Relaxed surfaces of Ti10SiSb5 (I422)

Miller indices refer to the conventional cell with roughly a = 10.4 Å, c = 5.2 Å. A slab's termination, or an adsorbate's site, needn't be the most stable one. Unless it was free, the lattice is the bulk crystal's, which may come from another functional.

A (001) slab (20 Sb, 4 Si and 40 Ti atoms, net moment 2.7 μB), relaxed in r2SCAN with the first 28 atoms held:
64
Lattice="10.4425 0 0 0 10.4425 0 0 0 25.2277" pbc="T T F"
Ti 6.001 2.944 11.219
Ti 2.944 4.441 11.219
Ti 7.499 6.001 11.219
Ti 4.441 7.499 11.219
Sb 3.512 1.71 11.298
Sb 8.733 3.512 11.298
Sb 1.71 6.931 11.298
Sb 6.931 8.733 11.298
Ti 8.165 0.78 11.377
Ti 0.78 2.277 11.377
Ti 9.663 8.165 11.377
Ti 2.277 9.663 11.377
Si 0 0 12.614
Ti 5.221 0 12.614
Ti 0 5.221 12.614
Sb 5.221 5.221 12.614
Ti 2.277 0.78 13.851
Sb 6.931 1.71 13.93
Ti 9.663 2.277 13.851
Sb 1.71 3.512 13.93
Sb 8.733 6.931 13.93
Ti 0.78 8.165 13.851
Sb 3.512 8.733 13.93
Ti 8.165 9.663 13.851
Ti 4.441 2.944 14.009
Ti 7.499 4.441 14.009
Ti 2.944 6.001 14.009
Ti 6.001 7.499 14.009
Ti 5.221 0 7.446
Ti 0 5.221 7.446
Sb 7.001 1.847 8.418
Sb 1.847 3.441 8.418
Sb 8.595 7.001 8.418
Sb 3.441 8.595 8.418
Ti 2.549 0.751 8.831
Ti 9.692 2.549 8.831
Ti 0.751 7.894 8.831
Ti 7.894 9.692 8.831
Ti 4.505 2.895 8.946
Ti 7.547 4.505 8.946
Ti 2.895 5.938 8.946
Ti 5.938 7.547 8.946
Sb 0 0 9.673
Si 5.221 5.221 9.775
Ti 5.221 0 9.914
Ti 0 5.221 9.914
Sb 0 0 15.172
Si 5.221 5.221 15.27
Ti 5.221 0 15.363
Ti 0 5.221 15.363
Ti 5.975 3.002 16.329
Ti 3.002 4.467 16.329
Ti 7.44 5.975 16.329
Ti 4.467 7.44 16.329
Ti 8.201 0.758 16.463
Ti 0.758 2.241 16.463
Ti 9.685 8.201 16.463
Ti 2.241 9.685 16.463
Sb 3.504 1.704 16.625
Sb 8.739 3.504 16.625
Sb 1.704 6.939 16.625
Sb 6.939 8.739 16.625
Si 0 0 17.724
Sb 5.221 5.221 17.975

A (321) slab (25 Sb, 5 Si and 50 Ti atoms, net moment 19.1 μB), relaxed in r2SCAN with the first 30 atoms held:
80
Lattice="7.839 0 0 3.4207 14.4283 0 0 0 26.467" pbc="T T F"
Sb 6.197 2.587 11.111
Ti 5.543 5.498 11.064
Ti 10.678 14.228 11.233
Ti 3.478 2.954 11.33
Ti 3.567 8.002 11.272
Si 5.188 10.169 11.33
Sb 8.224 12.951 11.504
Sb 9.108 9.516 12.425
Ti 2.594 5.084 12.599
Sb 4.304 12.298 12.599
Ti 2.451 0.164 12.733
Ti 0.582 2.413 12.789
Sb 7.714 5.452 12.818
Ti 6.601 8.367 12.773
Ti 5.388 0.919 13.183
Ti 6.809 11.251 13.208
Sb 4.43 6.847 13.649
Ti 3.775 9.758 13.602
Ti 5.49 4.06 13.77
Ti 9.639 12.262 13.81
Si 0 0 13.868
Ti 1.71 7.214 13.868
Sb 3.036 2.782 14.042
Sb 7.34 13.776 14.962
Sb 6.955 2.13 15.137
Ti 8.666 9.344 15.137
Ti 8.523 4.424 15.271
Ti 6.654 6.672 15.326
Ti 4.833 12.626 15.311
Sb 5.946 9.712 15.356
Sb 7.989 3.597 7.241
Sb 4.761 1.328 7.261
Sb 6.794 11.351 7.525
Ti 1.47 5.994 7.833
Ti 7.443 8.425 7.839
Ti 9.489 10.938 7.828
Ti 5.927 14.234 7.974
Ti 4.558 6.768 8.202
Ti 2.581 2.78 8.347
Sb 3.479 12.895 8.432
Ti 7.226 1.323 8.667
Ti 5.367 3.737 8.748
Si 6.952 5.842 8.682
Ti 8.57 13.195 8.749
Sb 2.286 8.54 8.77
Ti 4.661 10.098 8.807
Sb 3.071 5.195 9.878
Ti 4.358 0.821 10.045
Sb 6.076 8.009 10.097
Ti 7.665 10.317 10.119
Ti 8.347 4.115 10.161
Ti 5.752 12.568 10.2
Sb 1.612 1.207 10.325
Ti 2.751 11.054 10.57
Ti 8.611 7.006 10.652
Ti 1.622 1.073 15.787
Ti 3.663 5.241 15.786
Sb 2.737 11.02 16.113
Ti 3.779 8.188 16.227
Ti 9.888 13.981 16.152
Si 6.052 4.31 16.348
Ti 4.409 2.125 16.421
Ti 7.841 11.479 16.415
Sb 9.065 7.107 16.551
Sb 2.199 3.813 17.728
Ti 6.834 8.684 17.721
Ti 6.978 13.496 17.718
Ti 7.501 2.436 17.779
Ti 4.972 10.949 17.825
Ti 7.713 5.242 18.041
Sb 4.261 13.842 18.043
Sb 5.261 6.448 18.071
Ti 9.668 9.446 18.16
Ti 4.904 3.664 18.526
Ti 9.7 12.485 18.459
Ti 2.694 1.36 18.604
Ti 2.628 6.671 18.755
Sb 5.409 0.862 18.867
Si 4.169 8.814 18.857
Sb 7.462 10.987 19.215

A (101) slab (15 Sb, 3 Si and 30 Ti atoms, net moment 5.9 μB), relaxed in r2SCAN with the first 16 atoms held:
48
Lattice="7.839 0 0 0.8837 7.7891 0 0 0 28.0992" pbc="T T F"
Ti 7.257 2.533 12.05
Sb 4.803 6.581 12.398
Ti 2.451 1.144 12.724
Si 0 0 12.804
Ti 4.361 3.895 12.804
Ti 7.31 5.482 12.883
Sb 1.642 3.758 13.209
Ti 5.388 0.864 13.557
Ti 2.505 6.183 14.259
Sb 6.197 3.242 14.749
Ti 0.582 1.565 14.933
Ti 3.478 3.105 15.154
Sb 7.839 7 15.154
Ti 5.334 5.809 15.375
Sb 3.036 0.419 15.56
Ti 0.529 4.419 16.049
Ti 1.101 4.026 7.638
Sb 5.649 0.321 7.719
Si 1.748 1.582 7.983
Ti 6.289 5.359 8.059
Ti 4.112 2.653 8.189
Sb 3.427 5.355 8.316
Ti 1.127 6.97 8.395
Ti 7.111 2.451 8.888
Ti 4.253 7.761 9.456
Ti 2.377 3.184 10.215
Sb 7.931 4.782 10.176
Sb 0.913 0.842 10.44
Ti 5.202 4.676 10.376
Ti 7.111 7.386 10.638
Sb 4.775 1.963 10.908
Ti 2.314 6.033 11.286
Ti 5.451 0.908 16.864
Sb 3.065 5.004 17.032
Ti 1.59 7.311 17.443
Si 6.914 6.147 17.543
Ti 2.658 2.322 17.611
Sb 7.767 2.175 17.717
Ti 5.561 3.92 17.715
Ti 4.542 7.013 18.345
Ti 0.725 4.606 18.873
Ti 7.595 7.74 19.415
Sb 4.409 1.576 19.683
Ti 3.58 4.233 19.75
Ti 1.519 1.55 19.896
Ti 6.801 2.805 20.254
Sb 6.079 5.433 20.263
Sb 2.215 6.629 20.259

A (411) slab (25 Sb, 5 Si and 50 Ti atoms, net moment 16.6 μB), relaxed in r2SCAN with the first 24 atoms held:
80
Lattice="10.8105 0 0 1.199 11.6326 0 0 0 25.1875" pbc="T T F"
Sb 1.561 6.657 10.76
Ti 4.444 3.038 10.916
Si 5.044 8.854 10.916
Ti 9.461 7.277 10.991
Ti 8.431 0.105 11.915
Ti 2.522 4.427 12.057
Sb 3.121 10.243 12.057
Sb 5.405 0.809 12.214
Ti 6.67 7.427 12.541
Ti 11.436 9.088 12.478
Ti 10.63 2.623 12.555
Sb 5.134 5.097 12.608
Sb 8.797 5.146 12.648
Ti 3.417 7.537 12.632
Ti 2.38 1.239 12.846
Ti 7.146 2.9 12.783
Sb 8.526 9.435 13.042
Si 0 0 13.199
Ti 0.599 5.816 13.199
Ti 5.617 10.055 13.273
Ti 4.586 2.883 14.197
Sb 8.888 1.389 14.34
Ti 9.488 7.205 14.34
Sb 1.561 3.587 14.496
Sb 10.912 4.524 7.231
Sb 3.301 7.158 7.494
Ti 11.449 10.062 7.529
Ti 6.139 6.401 7.568
Sb 3.068 11.235 7.951
Sb 6.973 11.225 7.958
Ti 8.258 3.617 8.071
Ti 8.717 8.814 8.052
Ti 10.891 1.899 8.228
Ti 3.637 1.746 8.314
Sb 5.34 3.917 8.349
Ti 11.234 7.225 8.313
Si 8.889 6.102 8.434
Ti 5.185 9.091 8.36
Ti 8.439 0.166 8.679
Ti 2.489 4.621 8.789
Ti 2.623 8.974 9.641
Ti 6.37 1.667 9.732
Sb 7.022 7.503 9.81
Sb 10.466 9.606 9.999
Ti 4.47 6.347 10.092
Ti 10.476 4.678 10.153
Ti 4.879 11.47 10.222
Ti 7.261 4.777 10.328
Sb 8.957 2.324 10.363
Sb 1.773 2.422 10.37
Ti 0.153 0.119 10.469
Ti 7.43 10.122 10.577
Ti 6.393 0.192 14.755
Ti 6.687 5.363 14.917
Sb 1.366 7.814 14.858
Sb 4.919 7.959 14.879
Ti 2.821 10.218 14.868
Ti 10.42 10.298 14.94
Ti 3.437 5.593 14.989
Ti 9.346 3.989 15.207
Sb 3.471 0.637 15.277
Si 6.897 2.762 15.444
Ti 7.523 8.567 15.485
Ti 0.59 1.178 15.558
Ti 0.657 5.603 16.469
Ti 5.48 10.055 16.617
Sb 8.513 6.344 16.905
Ti 10.288 8.476 16.931
Ti 8.543 1.237 16.989
Ti 2.445 3.16 17.016
Sb 5.022 4.117 17.025
Ti 5.437 1.326 17.09
Ti 3.023 8.299 17.073
Ti 5.452 6.847 17.252
Sb 8.186 10.573 17.295
Sb 1.175 10.659 17.378
Ti 7.832 3.76 17.567
Si 2.932 5.791 17.632
Sb 10.58 3.045 17.741
Ti 3.718 11.574 17.705

A (100) slab (10 Sb, 2 Si and 20 Ti atoms, net moment 7.7 μB), relaxed in r2SCAN:
32
Lattice="5.2638 0 0 0 10.4425 0 0 0 24.4758" pbc="T T F"
Ti 1.144 0.731 7.617
Ti 4.12 9.711 7.617
Sb 1.387 3.43 7.824
Sb 3.877 7.013 7.824
Ti 4.097 2.192 8.764
Ti 1.167 8.251 8.764
Ti 0 5.221 9.526
Ti 2.632 5.221 9.562
Si 0 0 9.817
Sb 2.632 0 9.773
Ti 1.23 2.285 10.459
Ti 4.034 8.158 10.459
Sb 3.95 3.5 11.248
Sb 1.314 6.943 11.248
Ti 4.024 0.806 12.035
Ti 1.24 9.636 12.035
Ti 1.392 4.415 12.441
Ti 3.872 6.027 12.441
Sb 1.318 1.721 13.227
Sb 3.946 8.721 13.227
Ti 3.862 2.937 14.017
Ti 1.402 7.506 14.017
Sb 0 5.221 14.703
Si 2.632 5.221 14.659
Ti 0 0 14.913
Ti 2.632 0 14.95
Ti 1.465 3.029 15.712
Ti 3.799 7.413 15.712
Sb 4.019 1.792 16.652
Sb 1.245 8.651 16.652
Ti 3.776 4.49 16.858
Ti 1.488 5.953 16.858

A (210) slab (25 Sb, 5 Si and 50 Ti atoms, net moment 24.3 μB), relaxed in r2SCAN:
80
Lattice="5.2638 0 0 0 23.3502 0 0 0 25.5693" pbc="T T F"
Sb 3.826 21.078 7.328
Sb 0.022 6.982 7.713
Ti 1.318 12.121 7.716
Ti 1.375 16.087 7.699
Sb 3.952 3.001 7.839
Sb 3.967 10.781 7.801
Ti 1.519 4.649 8.009
Ti 4.083 0.259 8.332
Si 2.618 6.994 8.312
Ti 2.616 18.779 8.32
Ti 5.252 18.875 8.313
Ti 1.398 9.378 8.368
Ti 3.899 13.57 8.378
Sb 4.008 16.441 8.738
Ti 1.159 21.701 8.736
Ti 1.168 1.673 8.838
Ti 3.913 5.232 9.688
Ti 3.998 8.649 9.7
Sb 1.259 14.024 9.654
Ti 2.651 11.688 10.227
Ti 4.041 20.965 10.234
Ti 5.26 11.614 10.257
Ti 1.436 16.751 10.357
Ti 1.214 6.625 10.482
Sb 1.317 3.833 10.558
Sb 1.327 19.547 10.559
Sb 2.599 23.328 10.581
Si 5.25 23.339 10.602
Ti 4.018 2.362 10.76
Ti 3.846 14.721 11.008
Sb 1.38 9.354 11.089
Ti 3.874 18.114 11.109
Sb 3.886 6.934 11.939
Ti 1.194 1.679 12.286
Ti 1.212 21.662 12.297
Ti 1.42 13.975 12.397
Ti 4.052 9.645 12.604
Sb 3.953 12.438 12.597
Ti 2.599 4.67 12.785
Ti 5.237 4.67 12.785
Sb 0.013 16.345 12.785
Si 2.645 16.345 12.785
Sb 3.953 20.252 12.972
Ti 4.052 23.045 12.965
Ti 1.42 18.715 13.172
Ti 1.194 7.661 13.283
Ti 1.212 11.028 13.273
Sb 3.886 2.406 13.63
Ti 3.874 14.577 14.46
Sb 1.38 23.336 14.48
Ti 3.846 17.969 14.561
Ti 4.018 6.978 14.809
Sb 1.317 5.507 15.011
Sb 2.599 9.363 14.989
Si 5.25 9.351 14.968
Sb 1.327 13.144 15.011
Ti 1.214 2.716 15.088
Ti 1.436 15.939 15.212
Ti 4.041 11.725 15.335
Ti 2.651 21.002 15.342
Ti 5.26 21.076 15.313
Ti 3.998 0.691 15.869
Ti 3.913 4.108 15.882
Sb 1.259 18.667 15.916
Ti 1.168 7.667 16.731
Ti 1.159 10.989 16.833
Sb 4.008 16.249 16.831
Ti 4.083 9.081 17.237
Ti 2.616 13.912 17.249
Ti 3.899 19.121 17.191
Ti 1.398 23.313 17.202
Si 2.618 2.346 17.258
Ti 5.252 13.815 17.257
Ti 1.519 4.691 17.561
Sb 3.952 6.339 17.73
Sb 3.967 21.909 17.769
Sb 0.022 2.358 17.856
Ti 1.375 16.603 17.871
Ti 1.318 20.569 17.854
Sb 3.826 11.612 18.242

A (101) slab (15 Sb, 3 Si and 30 Ti atoms, net moment 8.8 μB), relaxed in r2SCAN with the first 18 atoms held:
48
Lattice="7.839 0 0 0.8837 7.7891 0 0 0 28.3121" pbc="T T F"
Ti 2.505 6.183 11.561
Sb 6.197 3.242 12.05
Ti 0.582 1.565 12.235
Ti 3.478 3.105 12.456
Sb 7.839 7 12.456
Ti 5.334 5.809 12.677
Sb 3.036 0.419 12.862
Ti 0.529 4.419 13.351
Ti 5.49 0.955 14.053
Sb 3.036 5.003 14.401
Ti 1.568 7.355 14.727
Ti 2.594 2.316 14.806
Si 6.955 6.211 14.806
Ti 5.543 3.904 14.886
Sb 7.714 2.18 15.212
Ti 4.504 7.075 15.56
Ti 0.737 4.605 16.262
Sb 4.43 1.663 16.751
Sb 7.87 4.767 7.314
Sb 0.998 0.78 7.541
Ti 5.151 4.649 7.753
Ti 2.358 3.263 7.875
Sb 4.755 1.883 8.046
Ti 7.173 7.368 8.196
Ti 2.207 5.965 8.762
Ti 7.244 2.536 9.277
Sb 4.783 6.549 9.76
Ti 2.492 1.175 10.02
Ti 4.338 3.83 10.031
Si 0.088 0.076 10.065
Ti 7.332 5.501 10.157
Sb 1.599 3.74 10.603
Ti 5.427 0.871 10.797
Ti 7.539 7.755 16.956
Sb 6.03 5.37 17.17
Ti 1.69 1.569 17.266
Ti 3.514 4.214 17.476
Sb 2.187 6.649 17.452
Ti 6.714 2.808 18.089
Ti 4.61 7.192 18.717
Ti 7.791 5.701 19.18
Ti 4.024 2.342 19.487
Sb 1.414 3.306 19.524
Ti 0.914 0.546 19.573
Si 5.177 4.66 19.707
Sb 6.024 0.417 20.023
Ti 2.837 5.636 20.026
Ti 6.747 3.001 20.677

A (211) slab (15 Sb, 3 Si and 30 Ti atoms, net moment 10.8 μB), relaxed in r2SCAN with the first 20 atoms held:
48
Lattice="7.839 0 0 -2.651 10.4804 0 0 0 25.1639" pbc="T T F"
Ti 7.257 0.444 10.827
Sb 3.036 6.064 10.843
Sb 2.152 9.619 10.782
Ti 0.529 4.864 10.903
Sb 6.197 3.177 11.384
Ti 3.478 3.481 11.686
Sb -1.767 8.721 11.686
Ti 5.543 6.013 12.044
Ti 0.737 7.558 12.023
Ti 2.451 0.434 12.372
Ti 3.567 8.393 12.852
Ti 5.388 1.058 12.991
Ti 0.582 2.602 12.97
Si 0 0 13.433
Ti 2.594 5.24 13.433
Sb -0.125 5.544 13.734
Sb 3.036 2.657 14.275
Ti 5.49 3.963 14.321
Sb 1.269 9.583 14.337
Ti -1.238 8.383 14.396
Sb 4.741 2.82 7.318
Ti 2.437 1.265 7.713
Sb 5.2 10.25 7.91
Sb 0.161 5.107 7.95
Ti 2.402 10.361 8.123
Ti 7.184 2.5 8.704
Ti 2.608 4.058 8.765
Ti 1.49 7.458 8.985
Ti 5.36 4.836 9.362
Ti 4.48 8.087 9.548
Ti -0.325 9.639 9.504
Si -0.903 6.917 9.808
Ti 4.361 1.696 9.899
Sb 1.607 2.059 10.308
Sb 4.48 6.641 14.784
Ti 1.746 7.03 15.241
Ti 1.642 0.477 15.419
Sb 7.01 1.774 15.449
Ti 3.83 9.481 15.502
Ti 0.73 4.025 15.826
Ti 4.451 1.346 16.251
Ti 3.521 4.636 16.399
Ti -1.144 6.114 16.466
Si 5.83 3.755 16.952
Ti 0.982 8.859 16.998
Sb -1.791 8.948 17.268
Ti 3.66 7.453 17.394
Sb 1.356 5.944 17.842
